Relaxed surfaces of AgZnCdAlS4 (I-4)

Miller indices refer to the conventional cell with roughly a = 5.6 Å, c = 10.9 Å. A slab's termination, or an adsorbate's site, needn't be the most stable one. Unless it was free, the lattice is the bulk crystal's, which may come from another functional.

A (102) slab (6 Ag, 6 Al, 6 Cd, 24 S and 6 Zn atoms), relaxed in r2SCAN+rVV10 with the first 16 atoms held:
48
Lattice="5.6394 0 0 0 15.6082 0 0 0 24.4364" pbc="T T F"
S 4.262 13.651 11.098
S 4.44 1.74 11.236
Zn 0 3.729 11.229
Cd 0 7.631 11.229
S 4.019 9.591 11.191
Ag 0 11.533 11.229
Al 0 15.435 11.229
S 4.197 5.542 11.389
S 1.442 3.809 13.047
S 1.199 15.358 13.14
Ag 2.82 1.691 13.178
Al 2.82 5.593 13.178
S 1.62 7.507 13.185
Zn 2.82 9.496 13.178
Cd 2.82 13.398 13.178
S 1.377 11.309 13.338
S 4.509 5.853 6.959
S 4.151 2.25 7.095
S 3.943 13.62 7.133
S 4.114 9.576 7.439
Ag 5.13 0.072 7.741
Al 5.236 3.977 7.816
Zn 5.353 7.739 7.825
Cd 5.313 11.782 7.876
Ag 3.113 5.746 9.053
Zn 2.912 13.625 9.146
Cd 2.83 1.798 9.197
S 1.514 7.779 9.193
S 1.264 3.906 9.274
Al 2.814 9.646 9.266
S 1.677 11.581 9.323
S 1.358 15.38 9.418
S 4.321 9.502 14.974
Cd 5.608 3.641 15.129
S 4.072 5.621 15.054
S 4.442 13.255 15.132
S 4.285 1.481 15.238
Al 0.024 11.336 15.193
Zn 0.066 15.17 15.193
Ag 0.275 7.491 15.414
Al 2.462 1.581 16.449
Ag 2.436 13.198 16.579
Zn 2.46 5.53 16.654
Cd 2.465 9.273 16.668
S 1.557 3.469 17.126
S 1.055 11.257 17.147
S 1.386 15.421 17.06
S 1.47 7.234 17.602

A (110) slab (6 Ag, 6 Al, 6 Cd, 24 S and 6 Zn atoms), relaxed in r2SCAN+rVV10:
48
Lattice="7.9753 0 0 0 10.7892 0 0 0 26.3629" pbc="T T F"
S 5.506 1.649 7.129
S 1.581 7.006 7.154
Ag 7.008 0.03 7.856
Zn 0.605 5.378 8.041
S 3.67 9.495 8.734
Al 5.837 2.585 9.026
S 7.953 3.64 9.135
Al 1.993 8.07 9.059
S 4.226 4.207 9.201
S 0.107 9.378 9.404
Cd 2.32 2.761 9.641
Cd 5.71 8.481 9.564
S 6.016 1.39 11.014
S 2.135 6.792 10.969
Ag 4.037 10.53 10.983
Ag 0.093 5.316 11.076
Zn 7.876 0.018 11.221
Zn 3.989 5.385 11.173
S 5.92 6.697 11.324
S 1.911 1.182 11.486
S 3.77 4.009 13.073
Al 5.999 8.028 13.149
S 7.794 9.395 13.098
Al 1.977 2.634 13.214
Cd 5.961 2.693 13.197
Cd 2.015 8.087 13.166
S 0.181 4.001 13.265
S 4.205 9.403 13.29
S 6.064 6.576 14.877
S 2.056 1.302 15.038
Zn 0.099 5.413 15.142
Zn 3.987 10.779 15.19
S 1.96 6.784 15.349
Ag 7.882 10.711 15.287
S 5.84 1.397 15.394
Ag 3.938 5.136 15.38
Cd 5.655 8.155 16.722
Cd 2.266 3.087 16.799
S 7.868 3.984 16.959
S 0.022 9.035 17.228
S 3.749 9.601 17.162
Al 5.982 2.675 17.304
Al 2.138 7.98 17.337
S 4.305 4.1 17.629
Zn 7.37 10.773 18.322
Ag 0.968 5.424 18.507
S 6.394 1.612 19.209
S 2.469 7.044 19.234

A (103) slab (4 Ag, 4 Al, 4 Cd, 16 S and 4 Zn atoms), relaxed in r2SCAN+rVV10 with the first 12 atoms held:
32
Lattice="5.6394 0 0 -2.8197 10.0328 0 0 0 26.2456" pbc="T T F"
S 4.44 0.948 11.086
Zn 0 2.901 11.465
S 4.197 4.648 11.975
Cd 0 6.728 12.223
S -1.62 8.659 12.567
Ag 2.82 0.523 12.981
S 1.442 2.626 13.265
Al 2.82 4.351 13.739
S 1.62 6.226 14.118
Zn 2.82 8.179 14.497
S 1.377 9.926 15.007
Cd 0 1.974 15.255
S 4.302 2.079 7.184
S -1.098 5.766 7.723
Al -0.402 3.723 8.16
Zn -0.272 7.479 8.889
S -1.507 9.372 8.862
Cd 2.821 1.373 9.007
S 1.28 3.441 9.611
Ag 3.05 5.317 9.683
S 1.525 7.316 10.282
Al 2.839 9.148 10.669
S 4.097 3.988 15.6
Ag 0.27 5.788 16.25
S -1.345 7.878 16.313
Al 0.017 9.644 16.807
S 1.705 1.581 17.15
Zn 2.509 3.77 17.174
Cd 2.396 7.318 17.879
Ag -0.1 0.601 18.307
S 1.4 5.156 18.436
S 0.942 9.173 18.79

A (105) slab (6 Ag, 6 Al, 6 Cd, 24 S and 6 Zn atoms), relaxed in r2SCAN+rVV10 with the first 20 atoms held:
48
Lattice="5.6394 0 0 -2.8197 15.0953 0 0 0 27.7205" pbc="T T F"
S 4.44 0.091 11.475
Cd 0 10.792 11.735
S 1.442 6.564 11.931
Zn 0 1.928 12.238
S -1.62 12.614 12.459
Al 2.82 8.159 12.742
S 4.197 3.537 13.089
Ag 0 14.39 13.246
S 1.62 9.92 13.49
Cd 0 5.525 13.75
S 1.442 1.297 13.946
Zn 2.82 11.756 14.254
S 4.019 7.347 14.475
Al 2.82 2.892 14.758
S 1.377 13.366 15.104
Ag 0 9.123 15.261
S 1.62 4.653 15.506
Cd 0 0.258 15.765
S -1.377 11.125 15.961
Zn 2.82 6.489 16.269
S 3.926 2.128 7.878
Ag 5.44 0.339 8.182
S -1.475 13.846 8.98
S 4.338 5.478 9.084
Al -0.559 3.414 9.203
Cd 2.674 0.731 9.701
S 1.232 11.942 9.816
Ag 2.762 10.191 9.995
S 1.188 2.864 10.447
Zn -0.275 6.791 10.517
Al 2.767 13.362 10.682
Ag 3.003 4.639 11.121
S -1.389 8.71 11.058
S 4.064 2.119 16.464
Al -0.028 12.8 16.768
S 1.281 8.051 17.095
Ag 0.21 3.727 17.555
S -1.294 14.451 17.594
Cd 2.759 10.003 17.69
Zn 2.458 1.426 17.947
S 4.27 5.743 17.919
S 1.317 12.053 18.488
Al -0.059 7.332 18.882
Zn -0.044 10.574 19.211
S 1.474 2.689 19.438
Cd 2.331 4.989 19.464
S -1.468 9.049 19.612
S 1.162 6.804 20.577
